Relaxed crystal structures

KAlTe2 (I4/mcm), relaxed in r2SCAN+rVV10:
{"group": "I4/mcm", "cell": {"a": 8.559, "c": 6.927}, "sites": [["K", "4a", 0, 0, 0.25], ["Al", "4b", 0, 0.5, 0.25], ["Te", "8h", 0.1654, 0.6654, 0]]}

NaAlTe2 (I4/mcm), relaxed in r2SCAN+rVV10:
{"group": "I4/mcm", "cell": {"a": 8.2, "c": 6.823}, "sites": [["Na", "4a", 0, 0, 0.25], ["Al", "4b", 0, 0.5, 0.25], ["Te", "8h", 0.1738, 0.6738, 0]]}
